Relaxed structures from a DFT study of Ru on W's site beside a vacancy of Se in free-standing monolayer 2H-WSe2

They can include metastable forms and reference structures, such as a clean host or a free molecule. Learned potentials proposed many of the starting structures, and made any amorphous part.

A slab (RuSe71W35, charge +2), relaxed in r2SCAN+rVV10:
107
Lattice="19.7951 0 0 -9.8975 17.143 0 0 0 19" pbc="T T F"
Se -0.001 1.887 7.778
Se 3.284 1.924 7.808
Se 16.511 1.923 7.809
Se -1.671 4.755 7.809
Se 1.67 4.754 7.809
Se -8.268 16.194 7.827
Se 8.267 16.194 7.829
Se 6.593 1.914 7.872
Se 9.897 1.911 7.881
Se 13.202 1.914 7.873
Se 4.952 4.762 7.87
Se 8.249 4.764 7.885
Se 11.545 4.764 7.886
Se 14.842 4.762 7.871
Se -3.308 7.615 7.869
Se 0 7.613 7.862
Se 3.307 7.615 7.869
Se 6.602 7.618 7.884
Se 9.897 7.618 7.888
Se 13.192 7.618 7.884
Se -4.954 10.473 7.881
Se -1.652 10.472 7.873
Se 1.652 10.473 7.873
Se 4.954 10.474 7.881
Se 8.249 10.474 7.881
Se 11.545 10.473 7.881
Se -6.595 13.33 7.862
Se -3.297 13.33 7.869
Se 0 13.333 7.875
Se 3.297 13.33 7.87
Se 6.594 13.33 7.862
Se 9.897 13.332 7.861
Se -4.945 16.19 7.855
Se -1.649 16.195 7.874
Se 1.649 16.195 7.874
Se 4.945 16.19 7.856
Ru 0.001 0.053 9.406
W -1.596 2.837 9.43
W 1.596 2.836 9.429
W 3.26 0.008 9.489
W 6.587 0.011 9.531
W 9.897 0.005 9.543
W 13.208 0.01 9.532
W 16.534 0.008 9.49
W 4.916 2.85 9.53
W 14.879 2.85 9.531
W 8.241 2.857 9.547
W 11.553 2.857 9.548
W -3.289 5.696 9.526
W 0 5.66 9.488
W 3.288 5.696 9.525
W 6.593 5.711 9.548
W 13.201 5.71 9.549
W -1.652 8.557 9.532
W 1.651 8.558 9.532
W 4.948 8.564 9.546
W 14.846 8.564 9.547
W -3.301 11.428 9.541
W 0 11.423 9.539
W 3.301 11.428 9.541
W 6.606 11.437 9.544
W 9.897 11.439 9.542
W 13.188 11.437 9.544
W -8.25 14.314 9.513
W -4.954 14.289 9.528
W -1.654 14.288 9.538
W 1.653 14.288 9.538
W 4.954 14.29 9.528
W 8.249 14.314 9.513
W 9.897 5.714 9.555
W 8.248 8.573 9.553
W 11.546 8.573 9.553
Se 3.195 1.902 11.146
Se 16.6 1.902 11.147
Se -1.606 4.678 11.149
Se 1.606 4.677 11.149
Se -8.322 16.292 11.12
Se 8.323 16.292 11.12
Se 6.57 1.905 11.201
Se 9.897 1.905 11.213
Se 13.224 1.905 11.202
Se 4.929 4.752 11.2
Se 8.242 4.758 11.218
Se 11.552 4.758 11.218
Se 14.865 4.752 11.201
Se -3.288 7.599 11.202
Se 0 7.572 11.177
Se 3.288 7.599 11.202
Se 6.594 7.616 11.217
Se 9.897 7.62 11.222
Se 13.2 7.616 11.218
Se -4.952 10.479 11.209
Se -1.649 10.465 11.202
Se 1.648 10.464 11.203
Se 4.951 10.479 11.208
Se 8.25 10.487 11.215
Se 11.544 10.487 11.215
Se -3.306 13.339 11.203
Se 0 13.333 11.203
Se 3.306 13.339 11.203
Se -6.61 13.362 11.197
Se 6.609 13.362 11.198
Se 9.897 13.369 11.188
Se -4.985 16.206 11.177
Se -1.66 16.195 11.202
Se 1.659 16.195 11.202
Se 4.985 16.206 11.178

A slab (RuSe71W35), relaxed in r2SCAN+rVV10:
107
Lattice="19.7951 0 0 -9.8975 17.143 0 0 0 19" pbc="T T F"
Se 0 1.81 7.757
Se -1.658 4.759 7.818
Se 1.657 4.76 7.817
Se -8.205 16.166 7.787
Se 8.204 16.166 7.787
Se 3.265 1.928 7.858
Se 6.591 1.914 7.895
Se 9.897 1.914 7.916
Se 13.204 1.914 7.895
Se 16.53 1.928 7.858
Se 4.95 4.759 7.893
Se 8.247 4.761 7.918
Se 11.548 4.761 7.918
Se 14.845 4.759 7.894
Se -3.303 7.611 7.888
Se 0 7.639 7.857
Se 3.303 7.611 7.888
Se 6.598 7.613 7.907
Se 9.897 7.611 7.914
Se 13.196 7.613 7.907
Se -4.947 10.468 7.896
Se -1.652 10.482 7.886
Se 1.651 10.482 7.886
Se 4.947 10.468 7.896
Se 8.245 10.466 7.894
Se 11.549 10.465 7.894
Se -6.582 13.319 7.865
Se -3.292 13.334 7.887
Se 0 13.34 7.895
Se 3.291 13.334 7.888
Se 6.581 13.318 7.865
Se 9.897 13.321 7.85
Se -4.931 16.192 7.863
Se -1.645 16.2 7.899
Se 1.645 16.2 7.9
Se 4.93 16.192 7.864
Ru 9.896 17.046 9.313
W -1.481 2.88 9.438
W 1.481 2.88 9.438
W 3.283 0.004 9.493
W 16.512 0.003 9.493
W 4.919 2.857 9.543
W 14.876 2.857 9.544
W -3.275 5.689 9.54
W 0 5.703 9.49
W 3.274 5.689 9.54
W -1.648 8.567 9.541
W 1.647 8.567 9.541
W 9.897 11.437 9.544
W -8.244 14.309 9.493
W -4.953 14.292 9.537
W 4.952 14.292 9.538
W 8.243 14.309 9.493
W 6.587 0.007 9.553
W 9.897 0.005 9.571
W 13.207 0.007 9.554
W 8.234 2.854 9.578
W 11.56 2.854 9.578
W 6.586 5.712 9.573
W 9.897 5.711 9.583
W 13.208 5.711 9.573
W -4.943 8.564 9.564
W 4.943 8.564 9.564
W 8.245 8.571 9.572
W 11.549 8.571 9.572
W -6.6 11.433 9.552
W -3.299 11.431 9.555
W 0 11.429 9.553
W 3.299 11.43 9.556
W 6.6 11.433 9.553
W -1.652 14.291 9.559
W 1.651 14.291 9.559
Se 3.14 1.925 11.132
Se 16.655 1.925 11.133
Se -8.332 16.293 11.08
Se 8.331 16.292 11.081
Se 6.555 1.903 11.227
Se 9.897 1.906 11.239
Se 13.239 1.903 11.228
Se -1.567 4.694 11.18
Se 1.567 4.695 11.18
Se 4.914 4.746 11.219
Se 14.881 4.746 11.22
Se 8.236 4.759 11.242
Se 11.559 4.759 11.243
Se -3.278 7.593 11.212
Se 0 7.591 11.187
Se 3.277 7.593 11.211
Se 6.588 7.619 11.236
Se 9.897 7.623 11.241
Se 13.206 7.619 11.236
Se -4.949 10.48 11.221
Se -1.649 10.468 11.214
Se 1.648 10.468 11.214
Se 4.948 10.48 11.221
Se 8.251 10.493 11.221
Se 11.543 10.493 11.221
Se -3.311 13.341 11.216
Se 0 13.334 11.221
Se 3.31 13.341 11.216
Se -6.62 13.365 11.195
Se 6.619 13.365 11.195
Se 9.897 13.378 11.171
Se -4.984 16.206 11.192
Se -1.662 16.195 11.225
Se 1.662 16.195 11.226
Se 4.984 16.206 11.192

A slab (RuSe71W35, net moment 2 μB), relaxed in r2SCAN+rVV10:
107
Lattice="19.7951 0 0 -9.8975 17.143 0 0 0 19" pbc="T T F"
Se 0 1.839 7.795
Se 3.313 1.906 7.795
Se 16.482 1.906 7.794
Se -1.66 4.764 7.799
Se 1.659 4.763 7.8
Se 9.897 13.34 7.85
Se -8.218 16.181 7.787
Se -4.926 16.182 7.836
Se 4.925 16.181 7.836
Se 8.218 16.181 7.787
Se 6.602 1.913 7.86
Se 9.897 1.911 7.874
Se 13.192 1.913 7.859
Se 4.953 4.766 7.86
Se 8.249 4.768 7.88
Se 11.545 4.768 7.88
Se 14.841 4.766 7.86
Se -3.303 7.615 7.867
Se 0 7.617 7.856
Se 3.302 7.615 7.867
Se 6.6 7.622 7.881
Se 9.897 7.624 7.886
Se 13.194 7.622 7.881
Se -4.95 10.473 7.878
Se -1.65 10.472 7.87
Se 1.649 10.472 7.87
Se 4.949 10.472 7.878
Se 8.248 10.479 7.877
Se 11.546 10.479 7.877
Se -6.587 13.327 7.852
Se -3.291 13.326 7.865
Se 0 13.329 7.87
Se 3.291 13.325 7.865
Se 6.587 13.327 7.852
Se -1.643 16.191 7.865
Se 1.642 16.191 7.864
Ru 9.898 17.08 9.345
W -1.612 2.839 9.403
W 1.611 2.838 9.404
W 3.305 0.012 9.471
W 6.596 0.004 9.519
W 9.897 0.003 9.534
W 13.198 0.004 9.518
W 16.49 0.012 9.47
W 4.929 2.854 9.51
W 8.242 2.858 9.538
W 11.552 2.858 9.538
W 14.866 2.854 9.509
W -3.283 5.692 9.514
W -0.001 5.679 9.488
W 3.283 5.692 9.515
W 6.593 5.714 9.54
W 9.897 5.717 9.548
W 13.201 5.714 9.54
W -4.945 8.566 9.542
W -1.648 8.56 9.528
W 1.648 8.56 9.528
W 4.945 8.566 9.542
W 8.247 8.578 9.548
W 11.548 8.579 9.548
W -6.601 11.439 9.537
W -3.298 11.427 9.537
W 0 11.423 9.536
W 3.297 11.427 9.537
W 6.6 11.439 9.537
W 9.897 11.448 9.532
W -8.24 14.323 9.491
W -4.946 14.289 9.517
W -1.65 14.286 9.532
W 1.649 14.287 9.532
W 4.946 14.289 9.517
W 8.239 14.323 9.491
Se 3.205 1.906 11.133
Se 16.59 1.906 11.132
Se -1.605 4.67 11.145
Se 1.604 4.67 11.145
Se -8.304 16.304 11.088
Se 8.304 16.304 11.087
Se 6.571 1.905 11.187
Se 9.897 1.905 11.201
Se 13.224 1.905 11.187
Se 4.926 4.747 11.186
Se 14.869 4.747 11.186
Se 8.24 4.76 11.207
Se 11.554 4.76 11.207
Se -3.285 7.59 11.192
Se 0 7.576 11.174
Se 3.284 7.59 11.193
Se 6.593 7.618 11.209
Se 9.897 7.625 11.213
Se 13.202 7.618 11.209
Se -4.95 10.479 11.202
Se -1.648 10.463 11.199
Se 1.648 10.463 11.199
Se 4.949 10.479 11.202
Se 8.251 10.496 11.204
Se 11.543 10.496 11.204
Se -3.304 13.339 11.195
Se 0 13.333 11.198
Se 3.303 13.339 11.195
Se -6.612 13.369 11.182
Se 6.611 13.369 11.183
Se 9.897 13.391 11.164
Se -4.967 16.204 11.167
Se -1.657 16.195 11.193
Se 1.657 16.195 11.193
Se 4.967 16.204 11.166

A slab (RuSe71W35, charge +1, net moment 1 μB), relaxed in r2SCAN+rVV10:
107
Lattice="19.7951 0 0 -9.8975 17.143 0 0 0 19" pbc="T T F"
Se -0.002 1.855 7.77
Se 3.278 1.923 7.829
Se 16.515 1.923 7.83
Se -1.665 4.757 7.808
Se 1.664 4.756 7.808
Se -8.235 16.181 7.799
Se 8.235 16.181 7.8
Se 6.593 1.914 7.88
Se 9.897 1.913 7.897
Se 13.202 1.915 7.881
Se 4.951 4.761 7.879
Se 8.248 4.763 7.9
Se 11.546 4.763 7.9
Se 14.843 4.76 7.879
Se -3.306 7.613 7.875
Se 0 7.623 7.857
Se 3.305 7.613 7.875
Se 6.601 7.615 7.893
Se 9.897 7.615 7.901
Se 13.193 7.615 7.893
Se -4.951 10.471 7.886
Se -1.652 10.476 7.876
Se 1.651 10.476 7.875
Se 4.95 10.471 7.886
Se 8.247 10.47 7.885
Se 11.547 10.469 7.885
Se -6.588 13.324 7.859
Se -3.294 13.331 7.875
Se 0 13.336 7.881
Se 3.294 13.331 7.875
Se 6.587 13.324 7.858
Se 9.897 13.326 7.851
Se -4.937 16.19 7.854
Se -1.647 16.198 7.883
Se 1.647 16.198 7.883
Se 4.937 16.191 7.855
W -1.55 2.861 9.431
W 1.548 2.859 9.431
Ru 9.898 17.12 9.351
W 3.273 0.006 9.486
W 6.588 0.008 9.538
W 13.207 0.008 9.539
W 16.522 0.006 9.487
W 4.918 2.854 9.533
W 14.876 2.854 9.534
W -3.281 5.693 9.53
W 0 5.677 9.486
W 3.28 5.692 9.529
W -1.65 8.562 9.533
W 1.649 8.562 9.533
W -6.604 11.436 9.545
W -3.3 11.429 9.545
W 0 11.425 9.542
W 3.299 11.429 9.544
W 6.603 11.436 9.545
W 9.898 11.438 9.54
W -8.247 14.313 9.497
W -4.954 14.29 9.528
W -1.653 14.289 9.545
W 1.652 14.29 9.545
W 4.953 14.291 9.528
W 8.246 14.313 9.497
W 9.897 0.004 9.554
W 8.237 2.856 9.561
W 11.557 2.857 9.561
W 6.59 5.712 9.559
W 9.897 5.713 9.569
W 13.204 5.712 9.559
W 4.946 8.564 9.552
W 8.246 8.573 9.561
W 11.548 8.573 9.561
W 14.848 8.564 9.552
Se 3.171 1.911 11.137
Se 16.623 1.912 11.138
Se -8.326 16.295 11.095
Se 8.327 16.294 11.095
Se 6.563 1.904 11.211
Se 9.897 1.905 11.224
Se 13.231 1.904 11.212
Se -1.591 4.689 11.162
Se 1.591 4.688 11.162
Se 4.921 4.749 11.207
Se 14.873 4.749 11.208
Se 8.238 4.759 11.229
Se 11.556 4.759 11.229
Se -3.283 7.596 11.203
Se 0 7.579 11.177
Se 3.282 7.596 11.203
Se 6.591 7.618 11.225
Se 9.897 7.622 11.23
Se 13.203 7.618 11.225
Se -4.95 10.48 11.211
Se -1.648 10.466 11.205
Se 1.648 10.466 11.205
Se 4.95 10.48 11.211
Se 8.251 10.492 11.215
Se 11.544 10.491 11.216
Se -3.309 13.34 11.205
Se 0 13.333 11.208
Se 3.308 13.34 11.205
Se -6.616 13.365 11.191
Se 6.615 13.365 11.192
Se 9.897 13.375 11.174
Se -4.983 16.205 11.181
Se -1.661 16.195 11.211
Se 1.661 16.195 11.211
Se 4.983 16.205 11.181

A slab (RuSe71W35, charge +1, net moment 3 μB), relaxed in r2SCAN+rVV10:
107
Lattice="19.7951 0 0 -9.8975 17.143 0 0 0 19" pbc="T T F"
Se -0.001 1.833 7.797
Se 3.31 1.909 7.798
Se 16.484 1.909 7.799
Se -1.661 4.764 7.806
Se 1.66 4.764 7.806
Se -8.214 16.181 7.783
Se -4.928 16.181 7.839
Se 4.926 16.181 7.839
Se 8.212 16.181 7.783
Se 6.603 1.915 7.862
Se 9.897 1.91 7.877
Se 13.191 1.915 7.862
Se 4.951 4.764 7.861
Se 8.246 4.77 7.883
Se 11.547 4.77 7.883
Se 14.842 4.764 7.861
Se -3.301 7.617 7.87
Se -0.001 7.617 7.856
Se 3.299 7.617 7.87
Se 6.602 7.624 7.883
Se 9.897 7.622 7.889
Se 13.192 7.624 7.883
Se -4.95 10.471 7.88
Se -1.652 10.474 7.873
Se 1.651 10.474 7.873
Se 4.949 10.471 7.88
Se 8.246 10.482 7.878
Se 11.548 10.482 7.878
Se -6.589 13.329 7.85
Se -3.29 13.328 7.868
Se -0.001 13.328 7.872
Se 3.289 13.328 7.868
Se 6.588 13.329 7.85
Se 9.897 13.341 7.851
Se -1.645 16.193 7.867
Se 1.644 16.193 7.867
Ru 9.897 17.066 9.341
W -1.606 2.838 9.409
W 1.605 2.837 9.409
W 3.304 0.016 9.474
W 6.593 0.006 9.522
W 9.897 0.001 9.538
W 13.201 0.006 9.522
W 16.491 0.015 9.474
W 4.928 2.854 9.513
W 8.244 2.861 9.542
W 11.55 2.861 9.542
W 14.866 2.854 9.513
W -3.288 5.697 9.519
W -0.001 5.682 9.493
W 3.286 5.697 9.52
W 6.588 5.716 9.544
W 13.206 5.716 9.544
W -4.946 8.564 9.545
W -1.645 8.563 9.532
W 1.643 8.563 9.532
W 4.945 8.564 9.545
W -6.599 11.444 9.539
W -3.3 11.429 9.54
W -0.001 11.421 9.539
W 3.299 11.429 9.54
W 6.597 11.444 9.539
W 9.897 11.446 9.534
W -8.238 14.327 9.492
W -4.949 14.286 9.52
W -1.647 14.29 9.536
W 1.646 14.29 9.536
W 4.948 14.286 9.52
W 8.237 14.327 9.492
W 9.897 5.715 9.552
W 8.249 8.582 9.551
W 11.545 8.582 9.551
Se 3.202 1.908 11.138
Se 16.593 1.908 11.137
Se -1.607 4.674 11.149
Se 1.606 4.673 11.148
Se -8.303 16.306 11.091
Se 8.302 16.305 11.091
Se 6.572 1.907 11.192
Se 9.897 1.904 11.207
Se 13.222 1.907 11.192
Se 4.925 4.746 11.193
Se 14.869 4.746 11.193
Se 8.238 4.762 11.213
Se 11.556 4.762 11.213
Se -3.283 7.594 11.198
Se -0.001 7.578 11.182
Se 3.282 7.594 11.198
Se 6.594 7.62 11.214
Se 9.897 7.624 11.217
Se 13.199 7.621 11.214
Se -4.951 10.479 11.206
Se -1.651 10.466 11.203
Se 1.65 10.466 11.203
Se 4.949 10.479 11.206
Se 8.249 10.5 11.208
Se 11.545 10.5 11.208
Se -3.303 13.341 11.198
Se -0.001 13.332 11.203
Se 3.302 13.341 11.198
Se -6.615 13.372 11.188
Se 6.614 13.372 11.188
Se 9.897 13.392 11.165
Se -4.97 16.202 11.17
Se -1.66 16.198 11.199
Se 1.659 16.197 11.199
Se 4.969 16.202 11.17

A slab (RuSe71W35, charge +1, net moment 1 μB), relaxed in HSE06:
107
Lattice="19.7233 0 0 -9.8616 17.0809 0 0 0 19" pbc="T T F"
Se 0 1.844 7.783
Se 3.267 1.917 7.83
Se 16.456 1.917 7.827
Se -1.66 4.739 7.808
Se 1.66 4.738 7.809
Se 9.862 13.279 7.848
Se -8.207 16.126 7.8
Se 8.207 16.124 7.798
Se 6.568 1.908 7.878
Se 9.861 1.907 7.892
Se 13.154 1.908 7.877
Se 4.933 4.744 7.877
Se 8.218 4.747 7.894
Se 11.505 4.747 7.894
Se 14.79 4.744 7.876
Se -3.294 7.586 7.873
Se 0 7.595 7.857
Se 3.293 7.586 7.874
Se 6.577 7.589 7.889
Se 9.861 7.589 7.894
Se 13.146 7.589 7.889
Se -4.933 10.434 7.882
Se -1.646 10.438 7.874
Se 1.645 10.438 7.873
Se 4.932 10.434 7.882
Se 8.217 10.434 7.88
Se 11.506 10.433 7.88
Se -6.565 13.278 7.857
Se -3.283 13.284 7.872
Se -0.001 13.288 7.878
Se 3.281 13.283 7.872
Se 6.563 13.277 7.856
Se -4.921 16.133 7.854
Se -1.642 16.139 7.88
Se 1.64 16.139 7.879
Se 4.92 16.133 7.853
Ru 9.86 17.047 9.345
W -1.551 2.85 9.429
W 1.551 2.85 9.431
W 3.258 0.006 9.486
W 6.564 0.008 9.533
W 9.861 0.005 9.546
W 13.158 0.008 9.531
W 16.464 0.005 9.483
W 4.901 2.845 9.53
W 14.821 2.844 9.527
W -3.269 5.672 9.525
W 0 5.656 9.484
W 3.269 5.673 9.526
W -4.929 8.534 9.545
W -1.645 8.531 9.528
W 1.644 8.532 9.528
W 4.929 8.535 9.545
W -6.58 11.396 9.538
W -3.288 11.388 9.538
W -0.001 11.384 9.536
W 3.287 11.388 9.538
W 6.579 11.396 9.537
W 9.862 11.398 9.532
W -4.936 14.24 9.523
W -1.647 14.238 9.539
W 1.646 14.238 9.538
W 4.935 14.239 9.522
W -8.218 14.265 9.491
W 8.217 14.264 9.49
W 8.208 2.848 9.552
W 11.515 2.847 9.551
W 6.567 5.692 9.551
W 9.861 5.694 9.558
W 13.156 5.692 9.55
W 8.217 8.543 9.552
W 11.506 8.543 9.552
Se 3.167 1.905 11.133
Se 16.556 1.904 11.131
Se -8.302 16.236 11.086
Se 8.3 16.234 11.085
Se 6.542 1.898 11.201
Se 9.862 1.899 11.211
Se 13.181 1.898 11.2
Se -1.588 4.675 11.156
Se 1.588 4.676 11.157
Se 4.906 4.734 11.199
Se 8.21 4.743 11.217
Se 11.513 4.743 11.216
Se 14.817 4.733 11.197
Se -3.273 7.57 11.194
Se 0 7.553 11.169
Se 3.273 7.571 11.194
Se 6.568 7.592 11.213
Se 9.861 7.596 11.217
Se 13.154 7.591 11.213
Se -4.933 10.443 11.201
Se -1.643 10.429 11.195
Se 1.642 10.429 11.196
Se 4.932 10.443 11.201
Se 8.221 10.454 11.204
Se 11.501 10.454 11.204
Se -6.593 13.317 11.181
Se -3.297 13.292 11.196
Se -0.001 13.285 11.198
Se 3.296 13.292 11.195
Se 6.592 13.317 11.181
Se 9.861 13.328 11.164
Se -4.963 16.147 11.173
Se -1.654 16.137 11.2
Se 1.654 16.137 11.2
Se 4.962 16.146 11.171

A slab (RuSe71W35, net moment 2 μB), relaxed in HSE06:
107
Lattice="19.7233 0 0 -9.8616 17.0809 0 0 0 19" pbc="T T F"
Se 0 1.832 7.807
Se 3.306 1.896 7.796
Se 16.418 1.896 7.797
Se -1.654 4.752 7.801
Se 1.654 4.752 7.801
Se -8.189 16.125 7.792
Se -4.907 16.122 7.841
Se 4.907 16.123 7.841
Se 8.188 16.125 7.792
Se 6.58 1.905 7.861
Se 9.862 1.904 7.876
Se 13.143 1.905 7.862
Se 4.936 4.749 7.862
Se 14.787 4.75 7.862
Se 8.22 4.751 7.881
Se 11.503 4.751 7.881
Se -3.291 7.589 7.87
Se 0 7.591 7.86
Se 3.291 7.59 7.87
Se 6.577 7.596 7.883
Se 9.861 7.597 7.888
Se 13.146 7.596 7.883
Se -4.931 10.436 7.88
Se -1.644 10.435 7.874
Se 1.644 10.435 7.874
Se 4.931 10.436 7.88
Se 8.218 10.443 7.88
Se 11.505 10.442 7.88
Se -6.563 13.28 7.855
Se -3.279 13.277 7.868
Se 0 13.281 7.874
Se 3.279 13.277 7.869
Se 6.563 13.28 7.855
Se 9.862 13.292 7.851
Se -1.636 16.131 7.867
Se 1.636 16.131 7.867
Ru 9.861 17.01 9.339
W -1.616 2.835 9.402
W 1.617 2.835 9.401
W 3.292 0.008 9.473
W 6.574 0.004 9.518
W 9.862 0.003 9.533
W 13.149 0.004 9.518
W 16.431 0.008 9.473
W 4.913 2.844 9.507
W 8.213 2.849 9.536
W 11.51 2.849 9.536
W 14.81 2.844 9.508
W -3.273 5.673 9.514
W 0 5.66 9.489
W 3.273 5.674 9.513
W 6.57 5.694 9.538
W 9.861 5.697 9.546
W 13.153 5.694 9.538
W -4.928 8.536 9.541
W -1.643 8.53 9.528
W 1.643 8.53 9.528
W 4.928 8.536 9.541
W 8.217 8.548 9.546
W 11.506 8.548 9.546
W -6.577 11.398 9.536
W -3.285 11.386 9.537
W 0 11.382 9.536
W 3.285 11.386 9.537
W 6.577 11.398 9.536
W 9.862 11.407 9.531
W -4.927 14.237 9.518
W -1.643 14.235 9.532
W 1.643 14.235 9.532
W 4.928 14.237 9.518
W -8.211 14.273 9.49
W 8.21 14.273 9.49
Se 3.201 1.899 11.128
Se 16.522 1.9 11.129
Se -1.603 4.659 11.143
Se 1.603 4.659 11.142
Se -8.278 16.247 11.079
Se 8.278 16.246 11.08
Se 6.549 1.899 11.182
Se 9.861 1.9 11.196
Se 13.174 1.899 11.182
Se 4.909 4.73 11.18
Se 8.211 4.743 11.202
Se 11.512 4.744 11.202
Se 14.813 4.731 11.181
Se -3.275 7.564 11.188
Se 0 7.551 11.171
Se 3.275 7.564 11.189
Se 6.57 7.591 11.204
Se 9.861 7.598 11.208
Se 13.153 7.591 11.204
Se -4.932 10.442 11.198
Se -1.642 10.426 11.195
Se 1.642 10.426 11.195
Se 4.932 10.442 11.198
Se 8.222 10.459 11.2
Se 11.502 10.459 11.2
Se -6.589 13.321 11.178
Se -3.292 13.29 11.191
Se 0 13.285 11.195
Se 3.291 13.29 11.191
Se 6.589 13.321 11.178
Se 9.862 13.342 11.16
Se -4.947 16.144 11.163
Se -1.65 16.137 11.19
Se 1.65 16.137 11.19
Se 4.947 16.145 11.163

A slab (RuSe71W35, charge +2), relaxed in HSE06:
107
Lattice="19.7233 0 0 -9.8616 17.0809 0 0 0 19" pbc="T T F"
Se 0 1.877 7.786
Se 3.273 1.92 7.806
Se 16.45 1.92 7.807
Se -1.665 4.737 7.809
Se 1.665 4.737 7.808
Se -8.243 16.138 7.825
Se 8.242 16.138 7.825
Se 6.571 1.906 7.87
Se 9.862 1.904 7.881
Se 13.153 1.906 7.871
Se 4.935 4.745 7.868
Se 8.22 4.747 7.884
Se 11.504 4.747 7.884
Se 14.789 4.745 7.869
Se -3.296 7.589 7.868
Se 0 7.585 7.861
Se 3.295 7.589 7.867
Se 6.579 7.591 7.883
Se 9.862 7.591 7.888
Se 13.145 7.591 7.884
Se -4.936 10.436 7.881
Se -1.646 10.435 7.872
Se 1.646 10.435 7.872
Se 4.936 10.436 7.88
Se 8.22 10.436 7.88
Se 11.504 10.436 7.88
Se -6.572 13.282 7.861
Se -3.285 13.281 7.868
Se 0 13.284 7.874
Se 3.284 13.281 7.868
Se 6.572 13.282 7.86
Se 9.862 13.283 7.859
Se -4.929 16.131 7.854
Se -1.643 16.136 7.872
Se 1.643 16.136 7.873
Se 4.929 16.132 7.855
Ru 0 0.047 9.398
W -1.599 2.824 9.425
W 1.6 2.824 9.425
W 3.24 0.005 9.484
W 6.563 0.01 9.527
W 9.862 0.003 9.538
W 13.16 0.01 9.527
W 16.483 0.005 9.485
W 4.9 2.839 9.525
W 8.211 2.847 9.543
W 11.513 2.847 9.543
W 14.824 2.839 9.526
W 0 5.64 9.485
W -3.276 5.676 9.521
W 3.276 5.676 9.52
W 6.57 5.69 9.543
W 13.153 5.69 9.544
W -1.646 8.527 9.528
W 1.646 8.527 9.527
W 4.931 8.534 9.542
W 8.218 8.543 9.549
W 11.505 8.543 9.55
W 14.793 8.534 9.543
W -3.289 11.387 9.537
W 0 11.381 9.534
W 3.289 11.387 9.536
W 6.583 11.397 9.539
W 9.862 11.399 9.537
W 13.14 11.397 9.539
W -4.936 14.237 9.522
W -1.648 14.236 9.534
W 1.648 14.236 9.534
W 4.936 14.237 9.522
W -8.222 14.268 9.507
W 8.222 14.267 9.507
W 9.862 5.693 9.551
Se 3.189 1.893 11.139
Se 16.535 1.893 11.14
Se -1.604 4.664 11.141
Se 1.604 4.664 11.141
Se -8.298 16.235 11.112
Se 8.298 16.234 11.112
Se 6.548 1.897 11.193
Se 9.861 1.898 11.204
Se 13.175 1.897 11.194
Se 4.913 4.735 11.192
Se 8.212 4.741 11.21
Se 11.511 4.741 11.211
Se 14.811 4.734 11.193
Se 0 7.545 11.169
Se -3.277 7.572 11.195
Se 3.277 7.572 11.194
Se 6.571 7.589 11.209
Se 9.861 7.593 11.214
Se 13.152 7.589 11.21
Se -4.934 10.442 11.201
Se -1.642 10.427 11.195
Se 1.643 10.427 11.195
Se 4.934 10.441 11.2
Se 8.221 10.45 11.207
Se 11.502 10.45 11.207
Se -6.587 13.315 11.188
Se -3.294 13.291 11.195
Se 0 13.284 11.195
Se 3.294 13.29 11.195
Se 6.587 13.314 11.188
Se 9.862 13.321 11.18
Se -4.968 16.147 11.167
Se -1.654 16.136 11.194
Se 1.654 16.136 11.194
Se 4.968 16.147 11.168

A slab (RuSe71W35, charge -1, net moment 1 μB), relaxed in r2SCAN+rVV10:
107
Lattice="19.7951 0 0 -9.8975 17.143 0 0 0 19" pbc="T T F"
Se 0.014 1.767 7.822
Se 3.307 1.933 7.841
Se -1.649 4.761 7.824
Se 1.661 4.755 7.833
Se 8.146 16.123 7.754
Se -8.223 16.2 7.826
Se 6.603 1.918 7.898
Se 9.903 1.914 7.916
Se 13.205 1.912 7.894
Se 16.528 1.91 7.853
Se 4.959 4.77 7.896
Se 8.254 4.767 7.921
Se 11.553 4.764 7.922
Se 14.852 4.758 7.898
Se -3.301 7.612 7.899
Se 0.001 7.632 7.871
Se 3.3 7.611 7.896
Se 6.601 7.62 7.915
Se 9.901 7.618 7.923
Se 13.199 7.618 7.915
Se -4.951 10.475 7.908
Se -1.655 10.479 7.896
Se 1.645 10.477 7.896
Se 4.939 10.463 7.905
Se 8.246 10.472 7.904
Se 11.549 10.476 7.909
Se -6.593 13.335 7.88
Se -3.298 13.334 7.898
Se -0.007 13.334 7.9
Se 3.279 13.324 7.891
Se 6.565 13.303 7.873
Se 9.896 13.335 7.87
Se -4.926 16.19 7.856
Se -1.646 16.198 7.901
Se 1.638 16.193 7.9
Se 4.913 16.18 7.866
Ru 9.783 16.958 9.336
W 1.561 2.85 9.436
W -1.504 2.872 9.436
W 3.337 0.046 9.497
W 14.88 2.849 9.541
W 4.933 2.867 9.545
W -3.268 5.688 9.546
W 0 5.7 9.505
W 3.28 5.693 9.546
W -8.245 14.33 9.513
W -4.955 14.3 9.547
W 4.934 14.281 9.542
W 8.215 14.307 9.503
W 6.605 17.121 9.49
W 6.589 0.003 9.553
W 9.896 0.004 9.571
W 13.196 0.003 9.552
W 8.245 2.858 9.579
W 11.565 2.854 9.578
W 6.595 5.717 9.577
W 9.903 5.715 9.587
W 13.213 5.712 9.577
W -4.942 8.568 9.573
W -1.645 8.567 9.552
W 1.645 8.566 9.552
W 4.939 8.562 9.572
W 8.248 8.577 9.58
W 11.553 8.576 9.581
W -6.601 11.444 9.565
W -3.3 11.431 9.565
W -0.005 11.427 9.562
W 3.291 11.426 9.564
W 6.591 11.424 9.562
W 9.893 11.445 9.556
W -1.653 14.291 9.564
W 1.644 14.286 9.563
Se 16.651 1.906 11.13
Se 8.269 16.248 11.129
Se -8.325 16.336 11.081
Se 3.183 1.933 11.158
Se 6.568 1.905 11.225
Se 9.903 1.906 11.239
Se 13.242 1.9 11.225
Se -1.571 4.683 11.188
Se 1.583 4.68 11.177
Se 14.886 4.739 11.218
Se 4.924 4.754 11.222
Se 8.243 4.761 11.245
Se 11.564 4.758 11.244
Se -3.277 7.59 11.219
Se 0.001 7.586 11.198
Se 3.277 7.59 11.221
Se 6.591 7.622 11.242
Se 9.901 7.626 11.246
Se 13.209 7.618 11.242
Se -4.951 10.484 11.231
Se -1.652 10.467 11.225
Se 1.643 10.466 11.224
Se 4.94 10.474 11.23
Se 8.249 10.497 11.232
Se 11.543 10.5 11.23
Se -3.313 13.345 11.221
Se -0.006 13.333 11.228
Se 3.298 13.336 11.224
Se -6.624 13.38 11.208
Se 6.599 13.353 11.203
Se 9.891 13.392 11.18
Se -4.975 16.21 11.206
Se -1.662 16.198 11.227
Se 1.656 16.193 11.227
Se 4.968 16.199 11.19
